Relaxed point defects in Ga2GeSe (I-42d)

Each is one defect in a periodic cell, named by the atoms that it adds and removes. Nearby atoms may have rearranged, and its site needn't be the most stable one. Unless it was free, the lattice is the bulk crystal's, which may come from another functional.

Zn in place of one Ga atom (Ga23Ge12Se12Zn, charge +1), relaxed in r2SCAN:
48
Lattice="2.8641 -8.5923 -5.7898 2.8641 8.5923 -5.7898 8.5923 -2.8641 5.7898" pbc="T T T"
Ge 5.698 0.083 -11.496
Ge 5.708 -2.843 -8.688
Ge 5.652 2.806 -8.724
Se 8.62 -0.014 -8.635
Ga 4.328 -4.207 -7.241
Ga 7.151 -1.546 -7.24
Ga 4.279 1.508 -7.24
Se 5.76 -5.721 -5.784
Ge 2.888 -2.868 -5.803
Ge 8.587 -2.851 -5.788
Se 5.711 -0.002 -5.775
Se 11.444 -0.004 -5.788
Se 5.721 5.718 -5.799
Zn 4.353 -7.227 -4.368
Ga 7.298 -4.299 -4.353
Ga 7.258 1.457 -4.353
Ga 4.172 4.313 -4.353
Ga 12.975 -4.273 -4.342
Ga 4.172 -1.456 -4.329
Ga 9.88 -1.417 -4.345
Ge 8.592 -5.739 -2.897
Se 5.724 -2.882 -2.893
Se 11.413 -2.862 -2.877
Ge 2.882 0.03 -2.887
Ge 8.569 0.016 -2.9
Se 5.716 2.89 -2.912
Ge 8.591 5.712 -2.905
Ga 10 -10.159 -1.455
Ga 4.281 -4.469 -1.504
Ga 7.156 -1.331 -1.452
Ga 10 1.336 -1.465
Ga 7.141 4.425 -1.456
Ga 7.177 -7.055 -1.448
Ga 10.008 -4.434 -1.447
Ga 1.459 -1.252 -1.417
Ga 4.314 1.338 -1.444
Ge 5.736 -5.738 -0.019
Se 8.601 -2.869 0
Ge 5.749 0.004 -0.003
Ge 11.447 0.033 -0.006
Se 8.585 2.883 -0.007
Ga 10.129 -7.153 1.395
Ga 7.036 -4.3 1.418
Ga 4.407 -1.416 1.435
Ga 10.144 -1.426 1.435
Ga 7.049 1.425 1.457
Se 8.602 -5.698 2.924
Se 8.598 -0.01 2.908

Zn in place of one Ga atom (Ga23Ge12Se12Zn, atomic moments summing to 0.6 μB), relaxed in r2SCAN:
48
Lattice="2.8641 -8.5923 -5.7898 2.8641 8.5923 -5.7898 8.5923 -2.8641 5.7898" pbc="T T T"
Ge 5.713 -2.846 -8.69
Se 8.609 -0.009 -8.658
Ge 5.684 2.816 -8.716
Ga 4.32 -4.192 -7.238
Ga 7.164 -1.549 -7.244
Ga 4.278 1.533 -7.235
Se 5.758 -5.713 -5.797
Ge 2.882 -2.867 -5.8
Ge 8.593 -2.85 -5.789
Se 5.72 -0.003 -5.784
Se 11.45 -0.003 -5.791
Se 5.719 5.725 -5.799
Ge 2.851 -8.519 -5.731
Zn 4.299 -7.177 -4.358
Ga 7.296 -4.298 -4.353
Ga 12.997 -4.277 -4.353
Ga 4.172 -1.44 -4.336
Ga 9.896 -1.42 -4.343
Ga 7.27 1.443 -4.348
Ga 4.169 4.316 -4.345
Ge 8.588 -5.738 -2.897
Se 5.722 -2.875 -2.9
Se 11.428 -2.866 -2.888
Ge 2.873 0.015 -2.89
Ge 8.577 0.005 -2.9
Se 5.718 2.877 -2.909
Ge 8.591 5.713 -2.906
Ga 10.013 -10.164 -1.453
Ga 7.162 -7.06 -1.45
Ga 4.279 -4.455 -1.482
Ga 7.151 -1.323 -1.45
Ga 10.008 1.322 -1.455
Ga 7.145 4.422 -1.452
Ga 10.018 -4.433 -1.448
Ga 1.433 -1.261 -1.418
Ga 4.303 1.329 -1.442
Ge 5.731 -5.736 -0.018
Se 8.595 -2.869 -0.003
Ge 5.733 0 -0.003
Ge 11.45 0.025 -0.003
Se 8.584 2.871 -0.006
Ga 10.14 -7.159 1.422
Ga 7.034 -4.304 1.429
Ga 10.147 -1.428 1.442
Ga 4.406 -1.424 1.451
Ga 7.04 1.427 1.452
Se 8.596 -5.714 2.911
Se 8.594 -0.006 2.894

Zn in place of one Ga atom (Ga47Ge24Se24Zn, charge -1), relaxed in r2SCAN:
96
Lattice="-8.5923 -8.5923 -5.7898 8.5923 -8.5923 -5.7898 5.7282 -5.7282 11.5796" pbc="T T T"
Ge 0.041 -17.133 -11.525
Zn 1.403 -15.741 -10.131
Ge 0.037 -14.367 -8.727
Ga -1.42 -15.589 -7.253
Ga 1.387 -13.032 -7.249
Se 0.002 -17.183 -5.794
Ge 2.858 -14.32 -5.803
Se 5.717 -11.465 -5.796
Se -5.728 -11.444 -5.79
Se -0.003 -11.438 -5.776
Ge -2.875 -8.589 -5.786
Ge 2.869 -8.595 -5.785
Ga 4.167 -12.896 -4.353
Ga 7.297 -10.007 -4.377
Ga 4.179 -18.624 -4.335
Ga 1.565 -15.757 -4.35
Ga -1.554 -12.888 -4.34
Ga -4.172 -10.017 -4.319
Ga 1.555 -10.02 -4.337
Ga -1.564 -7.158 -4.34
Ga 4.184 -7.16 -4.345
Ge 2.865 -17.188 -2.892
Se 0.007 -14.325 -2.893
Se 5.73 -14.323 -2.894
Ge -2.858 -11.464 -2.89
Ge 2.868 -11.459 -2.897
Ge 8.59 -11.443 -2.903
Se -5.7 -8.612 -2.873
Se 0.002 -8.587 -2.888
Se 5.731 -8.591 -2.893
Ge -2.876 -5.731 -2.891
Ge 2.868 -5.729 -2.898
Ga 7.165 -12.758 -1.458
Ga 4.303 -10.143 -1.458
Ga 10.041 -10.144 -1.46
Ga -4.308 -7.061 -1.453
Ga -1.439 -4.423 -1.455
Ga 1.438 -18.496 -1.439
Ga 4.303 -15.889 -1.44
Ga -4.299 -12.759 -1.441
Ga 1.434 -12.761 -1.448
Ga -1.431 -10.152 -1.441
Ga 1.432 -7.027 -1.446
Ga 4.289 -4.412 -1.442
Se 2.866 -20.049 -0.004
Ge 0.003 -17.184 0.004
Ge 5.726 -17.202 0.012
Se -2.857 -14.313 0.002
Se 2.865 -14.321 -0.001
Se 8.589 -14.319 -0.003
Ge 0.004 -11.46 0.007
Ge 5.731 -11.457 -0.005
Ge 11.45 -11.457 0.009
Se -2.856 -8.591 0.008
Se 2.866 -8.588 -0.001
Ge 0 -5.718 0.001
Ge 5.726 -5.726 0.002
Ga 7.04 -15.766 1.448
Ga 4.429 -12.89 1.444
Ga 1.309 -10.022 1.449
Ga 7.045 -10.023 1.438
Ga -1.3 -7.155 1.447
Ga 1.31 -4.283 1.445
Ga 4.433 -18.635 1.484
Ga 1.297 -15.746 1.462
Ga -1.3 -12.885 1.464
Ga 10.153 -12.897 1.451
Ga 4.424 -7.153 1.451
Se 2.855 -17.175 2.901
Se 8.593 -17.196 2.895
Ge -0.005 -14.322 2.918
Ge 5.731 -14.328 2.894
Ge 11.454 -14.326 2.899
Se -2.861 -11.459 2.901
Se 2.877 -11.456 2.887
Se 8.595 -11.459 2.897
Ge -0.002 -8.588 2.896
Ge 5.733 -8.595 2.892
Se 2.862 -5.728 2.899
Ga 4.288 -15.62 4.348
Ga 10.018 -15.64 4.336
Ga 7.161 -13.019 4.342
Ga 4.297 -9.895 4.341
Ga 1.433 -7.287 4.346
Ga 7.16 -7.286 4.344
Ga -1.477 -15.605 4.361
Ga 12.905 -13.055 4.358
Ga 1.423 -12.988 4.352
Ga -1.417 -9.903 4.353
Se 5.729 -11.459 5.784
Se 0.029 -11.43 5.765
Ge 2.874 -8.585 5.796
Ga 1.557 -10.031 7.217
Ga 7.283 -10.025 7.235
Ga 4.177 -7.158 7.238
Se 5.728 -8.606 8.671

Sn in place of one Ga atom (Ga23Ge12Se12Sn, charge -1), loosely relaxed in r2SCAN:
48
Lattice="2.8641 -8.5923 -5.7898 2.8641 8.5923 -5.7898 8.5923 -2.8641 5.7898" pbc="T T T"
Ge 5.674 -2.778 -8.8
Ge 5.752 2.748 -8.729
Se 8.681 -0.414 -8.352
Ga 4.133 -4.009 -7.455
Ga 4.283 1.507 -7.255
Ga 7.072 -1.799 -7.073
Se 5.955 -5.197 -6.257
Ge 2.959 -8.411 -5.772
Se 5.71 -0.036 -5.759
Ge 2.875 2.853 -5.808
Se 5.734 5.733 -5.775
Ge 8.645 -2.92 -5.661
Se 11.49 -0.043 -5.728
Ga 13.059 -4.103 -4.392
Ga 4.128 -1.414 -4.352
Ga 4.154 4.316 -4.358
Sn 4.839 -7.073 -4.344
Ga 7.285 -4.299 -4.265
Ga 9.906 -1.404 -4.296
Ga 7.28 1.437 -4.345
Ge 8.473 -5.853 -2.874
Se 5.665 -2.881 -2.903
Se 11.393 -2.893 -2.871
Ge 2.819 0.012 -2.897
Ge 8.548 0.005 -2.865
Se 11.483 2.819 -2.891
Se 5.747 2.893 -2.942
Ge 8.645 5.666 -2.884
Ga 10.048 -10.143 -1.466
Ga 4.221 1.427 -1.501
Ga 7.125 -7.219 -1.391
Ga 4.237 -4.475 -1.44
Ga 9.867 -4.451 -1.429
Ga 1.395 -1.29 -1.415
Ga 7.043 -1.271 -1.447
Ga 10.012 1.306 -1.435
Ga 7.166 4.419 -1.42
Ge 5.74 -5.765 -0.026
Ge 11.397 -5.691 -0.024
Se 8.507 -2.838 -0.009
Ge 5.608 0.074 -0.007
Se 8.629 2.901 0.014
Ga 10.124 -1.434 1.416
Ga 7.005 1.475 1.392
Ga 10.211 -7.204 1.459
Ga 7.055 -4.368 1.456
Ga 4.464 -1.477 1.499
Se 8.521 0.02 2.805

Sn in place of one Ga atom (Ga23Ge12Se12Sn, atomic moments summing to 0.6 μB), relaxed in r2SCAN:
48
Lattice="2.8641 -8.5923 -5.7898 2.8641 8.5923 -5.7898 8.5923 -2.8641 5.7898" pbc="T T T"
Ge 5.729 -2.825 -8.742
Ge 5.621 2.904 -8.629
Se 8.688 -0.206 -8.487
Ga 4.273 -4.094 -7.329
Ga 7.143 -1.651 -7.164
Ga 4.252 1.511 -7.203
Se 5.857 -5.508 -6.022
Se 5.734 -0.01 -5.789
Se 11.482 -0.007 -5.763
Ge 8.62 -2.893 -5.74
Ga 12.988 -4.262 -4.355
Ga 4.167 -1.423 -4.353
Ga 4.174 4.301 -4.357
Sn 4.352 -7.125 -4.34
Ga 7.31 -4.286 -4.293
Ga 9.909 -1.414 -4.34
Ga 7.293 1.443 -4.337
Ge 8.57 -5.773 -2.88
Se 5.71 -2.869 -2.904
Se 11.435 -2.871 -2.897
Ge 2.855 -0.001 -2.901
Ge 8.579 -0.009 -2.893
Se 5.74 2.875 -2.924
Se 11.437 2.866 -2.909
Ge 8.596 5.698 -2.901
Ga 9.998 -10.111 -1.49
Ga 1.422 -1.317 -1.456
Ga 4.311 1.331 -1.495
Ga 10.017 1.303 -1.454
Ga 7.174 -7.073 -1.393
Ga 4.287 -4.42 -1.444
Ga 9.996 -4.433 -1.446
Ga 7.137 -1.305 -1.437
Ga 7.166 4.412 -1.429
Ge 11.378 5.713 -0.074
Ge 5.732 -5.727 -0.006
Ge 11.459 -5.719 -0.015
Se 2.859 -2.855 -0.009
Se 8.585 -2.858 -0.008
Ge 5.693 0.011 -0.002
Ge 11.435 0.002 0.01
Se 8.587 2.853 -0.003
Ga 10.134 -7.128 1.449
Ga 7.046 -4.293 1.439
Ga 7.021 1.438 1.428
Ga 4.436 -1.467 1.459
Ga 10.13 -1.426 1.459
Se 8.567 0.017 2.872

Sn in place of one Ga atom (Ga47Ge24Se24Sn, charge +1), relaxed in r2SCAN:
96
Lattice="-8.5923 -8.5923 -5.7898 8.5923 -8.5923 -5.7898 5.7282 -5.7282 11.5796" pbc="T T T"
Sn 1.285 -15.751 -10.13
Ge -0.105 -14.212 -8.573
Ga -1.48 -15.665 -7.197
Ga 1.458 -12.97 -7.193
Ge 2.861 -14.328 -5.771
Se 5.714 -11.468 -5.79
Se -0.002 -11.443 -5.775
Ge 2.859 -8.589 -5.787
Ga -4.134 -10.057 -4.371
Ga 4.167 -18.611 -4.343
Ga 1.549 -15.753 -4.33
Ga -1.545 -12.897 -4.334
Ga 4.165 -12.889 -4.327
Ga 7.247 -10.067 -4.319
Ga 1.56 -10.015 -4.33
Ga -1.546 -7.161 -4.342
Ga 4.164 -7.16 -4.34
Ge 2.863 -17.185 -2.892
Se 0.004 -14.324 -2.89
Se 5.728 -14.318 -2.894
Ge -2.855 -11.467 -2.887
Ge 2.86 -11.455 -2.887
Ge 8.594 -11.469 -2.89
Se 0 -8.59 -2.891
Se 5.726 -8.597 -2.896
Ge -2.855 -5.733 -2.891
Ge 2.86 -5.729 -2.895
Se -5.664 -8.651 -2.833
Ga 1.421 -18.487 -1.455
Ga 4.287 -15.865 -1.452
Ga 4.291 -4.424 -1.453
Ga -4.3 -12.765 -1.448
Ga 1.428 -12.763 -1.446
Ga 7.152 -12.766 -1.443
Ga 4.288 -10.153 -1.435
Ga 9.998 -10.177 -1.412
Ga -1.43 -10.144 -1.449
Ga -4.263 -7.014 -1.409
Ga 1.43 -7.035 -1.447
Ga -1.428 -4.418 -1.446
Ge 5.728 -17.17 -0.005
Se -2.865 -14.314 -0.004
Se 2.861 -14.316 -0.002
Se 8.583 -14.319 -0.002
Ge -0.001 -11.452 -0.001
Ge 5.729 -11.455 0.005
Se -2.857 -8.592 0.01
Se 2.863 -8.586 -0.001
Se 8.585 -8.589 0.004
Ge 0.002 -5.725 -0.001
Ge 5.709 -5.72 0.021
Se 2.863 -2.866 0
Ga 4.384 -18.575 1.422
Ga 1.308 -15.751 1.433
Ga 7.033 -15.744 1.448
Ga -1.313 -12.884 1.434
Ga 4.422 -12.89 1.443
Ga 10.133 -12.892 1.445
Ga 1.312 -10.025 1.441
Ga -1.306 -7.149 1.447
Ga 1.31 -4.305 1.45
Ga 7.028 -10.027 1.458
Ga 4.409 -7.163 1.461
Se 2.855 -17.173 2.898
Se 8.591 -17.179 2.898
Ge -0.002 -14.316 2.877
Ge 5.728 -14.317 2.896
Ge 11.442 -14.332 2.882
Se -2.864 -11.454 2.894
Se 2.872 -11.456 2.887
Se 8.591 -11.459 2.895
Ge 0.012 -8.581 2.882
Ge 5.725 -8.591 2.902
Se 2.861 -5.727 2.902
Ga -1.402 -15.665 4.304
Ga 4.302 -15.626 4.339
Ga 1.465 -13.034 4.302
Ga 7.156 -13.009 4.343
Ga 12.846 -12.971 4.3
Ga -1.451 -9.862 4.309
Ga 4.296 -9.901 4.344
Ga 1.427 -7.278 4.346
Ga 7.157 -7.282 4.343
Ga 10.02 -15.621 4.351
Se 0.058 -11.397 5.727
Ge 2.875 -14.316 5.788
Se 5.724 -11.455 5.788
Se 11.452 -11.451 5.79
Ge 2.871 -8.58 5.785
Ge 8.588 -8.592 5.788
Ge 2.868 -2.876 5.804
Ga 7.286 -10.031 7.227
Ga 4.183 -7.156 7.231
Ga 1.59 -9.989 7.266
Se 5.732 -8.6 8.674
Ge 5.622 -5.836 11.473

Sn in place of one Ga atom (Ga23Ge12Se12Sn, charge +1), relaxed in HSE06:
48
Lattice="2.8641 -8.5923 -5.7898 2.8641 8.5923 -5.7898 8.5923 -2.8641 5.7898" pbc="T T T"
Ge 5.739 -2.869 -8.694
Se 8.633 -0.036 -8.637
Ge 5.64 2.955 -8.579
Ga 4.276 -4.159 -7.261
Ga 7.144 -1.576 -7.208
Ga 4.255 1.506 -7.197
Se 5.786 -5.681 -5.847
Ge 2.873 -2.853 -5.792
Ge 8.607 -2.862 -5.781
Se 5.738 0.002 -5.794
Ge 8.6 2.865 -5.771
Sn 4.157 -7.155 -4.355
Ga 7.303 -4.272 -4.305
Ga 12.969 -4.328 -4.319
Ga 4.183 -1.422 -4.348
Ga 9.909 -1.416 -4.345
Ga 7.281 1.433 -4.33
Ga 4.182 4.292 -4.35
Ge 8.604 -5.737 -2.893
Se 5.723 -2.851 -2.899
Se 11.45 -2.86 -2.905
Ge 2.865 0.002 -2.909
Ge 8.592 -0.005 -2.894
Se 5.729 2.874 -2.91
Ge 8.586 5.708 -2.901
Ga 9.994 -10.098 -1.497
Ga 1.453 -1.348 -1.485
Ga 4.331 1.293 -1.485
Ga 10.022 1.309 -1.453
Ga 7.182 -7.019 -1.417
Ga 4.339 -4.385 -1.42
Ga 10.026 -4.416 -1.446
Ga 7.164 -1.317 -1.442
Ga 7.152 4.407 -1.443
Ge 11.354 5.632 -0.108
Se 8.61 -8.589 0
Se 2.865 -2.862 -0.006
Se 8.603 -2.863 -0.011
Ge 5.733 -0.001 -0.004
Ge 11.441 0.006 0.009
Se 8.59 2.857 -0.01
Ga 10.121 -7.129 1.43
Ga 7.057 -4.278 1.438
Ga 4.434 -1.456 1.426
Ga 10.13 -1.433 1.449
Ga 7.038 1.438 1.434
Se 8.579 -5.725 2.88
Se 8.583 0.013 2.884

Sn in place of one Ga atom (Ga23Ge12Se12Sn, atomic moments summing to 0.6 μB), relaxed in HSE06:
48
Lattice="2.8641 -8.5923 -5.7898 2.8641 8.5923 -5.7898 8.5923 -2.8641 5.7898" pbc="T T T"
Ge 5.73 -2.822 -8.744
Ge 5.647 2.882 -8.632
Se 8.67 -0.197 -8.492
Ga 4.263 -4.091 -7.33
Ga 7.139 -1.657 -7.155
Ga 4.259 1.5 -7.204
Se 5.844 -5.509 -6.016
Se 5.743 -0.009 -5.788
Ge 8.589 2.858 -5.794
Ge 8.617 -2.9 -5.728
Ga 4.169 -1.414 -4.358
Ga 4.175 4.308 -4.364
Sn 4.374 -7.126 -4.347
Ga 7.297 -4.295 -4.287
Ga 12.99 -4.248 -4.349
Ga 9.911 -1.408 -4.342
Ga 7.284 1.439 -4.331
Ge 8.562 -5.792 -2.88
Se 5.701 -2.862 -2.908
Se 11.423 -2.864 -2.896
Ge 2.856 -0.003 -2.896
Ge 8.576 -0.012 -2.887
Se 5.732 2.886 -2.929
Ge 8.606 5.691 -2.897
Ga 10.008 -10.1 -1.494
Ga 9.986 -4.432 -1.45
Ga 1.419 -1.318 -1.452
Ga 4.305 1.346 -1.495
Ga 10.02 1.303 -1.454
Ga 7.164 -7.092 -1.392
Ga 4.291 -4.419 -1.444
Ga 7.122 -1.308 -1.436
Ga 7.161 4.409 -1.43
Se 8.626 -8.596 0.028
Ge 11.45 -5.714 -0.014
Se 2.867 -2.854 -0.009
Se 8.583 -2.856 -0.014
Ge 5.68 0.014 0
Ge 11.441 -0.004 0.006
Se 8.605 2.864 -0.006
Ga 10.145 -7.141 1.449
Ga 7.053 -4.3 1.435
Ga 7.029 1.442 1.417
Ga 4.43 -1.469 1.466
Ga 10.129 -1.433 1.457
Se 8.582 -5.73 2.879
Se 8.572 0.028 2.86
Ge 8.529 -2.861 5.724

Sn in place of one Ga atom (Ga23Ge12Se12Sn, charge -1), relaxed in HSE06:
48
Lattice="2.8641 -8.5923 -5.7898 2.8641 8.5923 -5.7898 8.5923 -2.8641 5.7898" pbc="T T T"
Ge 5.675 -2.774 -8.802
Ge 5.765 2.726 -8.744
Se 8.673 -0.406 -8.349
Ga 4.144 -4.011 -7.448
Ga 4.285 1.512 -7.252
Ga 7.074 -1.795 -7.073
Se 5.949 -5.206 -6.251
Ge 2.953 -8.4 -5.756
Se 5.721 -0.028 -5.766
Ge 2.871 2.856 -5.803
Ge 8.633 -2.931 -5.653
Se 11.498 -0.035 -5.731
Sn 4.862 -7.076 -4.352
Ga 13.047 -4.108 -4.399
Ga 4.137 -1.406 -4.355
Ga 4.159 4.321 -4.361
Ga 7.27 -4.317 -4.259
Ga 9.913 -1.405 -4.305
Ga 7.276 1.443 -4.341
Ge 8.481 -5.861 -2.871
Se 5.661 -2.879 -2.902
Se 11.399 -2.885 -2.873
Ge 2.821 0.005 -2.889
Ge 8.552 0.001 -2.871
Se 11.485 2.825 -2.891
Se 5.738 2.893 -2.94
Ge 8.641 5.667 -2.888
Ga 10.046 -10.14 -1.464
Ga 4.231 -4.476 -1.452
Ga 4.219 1.429 -1.492
Ga 7.118 -7.218 -1.39
Ga 9.879 -4.448 -1.435
Ga 1.382 -1.283 -1.406
Ga 7.046 -1.278 -1.448
Ga 10.01 1.309 -1.437
Ga 7.158 4.419 -1.42
Ge 5.734 -5.759 -0.029
Ge 11.401 -5.693 -0.018
Se 2.869 -2.854 0.004
Se 8.519 -2.838 -0.012
Ge 5.604 0.066 -0.006
Se 8.624 2.9 0.007
Ga 10.123 -1.434 1.425
Ga 7.01 1.467 1.388
Ga 10.212 -7.21 1.467
Ga 7.061 -4.366 1.452
Ga 4.447 -1.476 1.501
Se 8.524 0.021 2.81
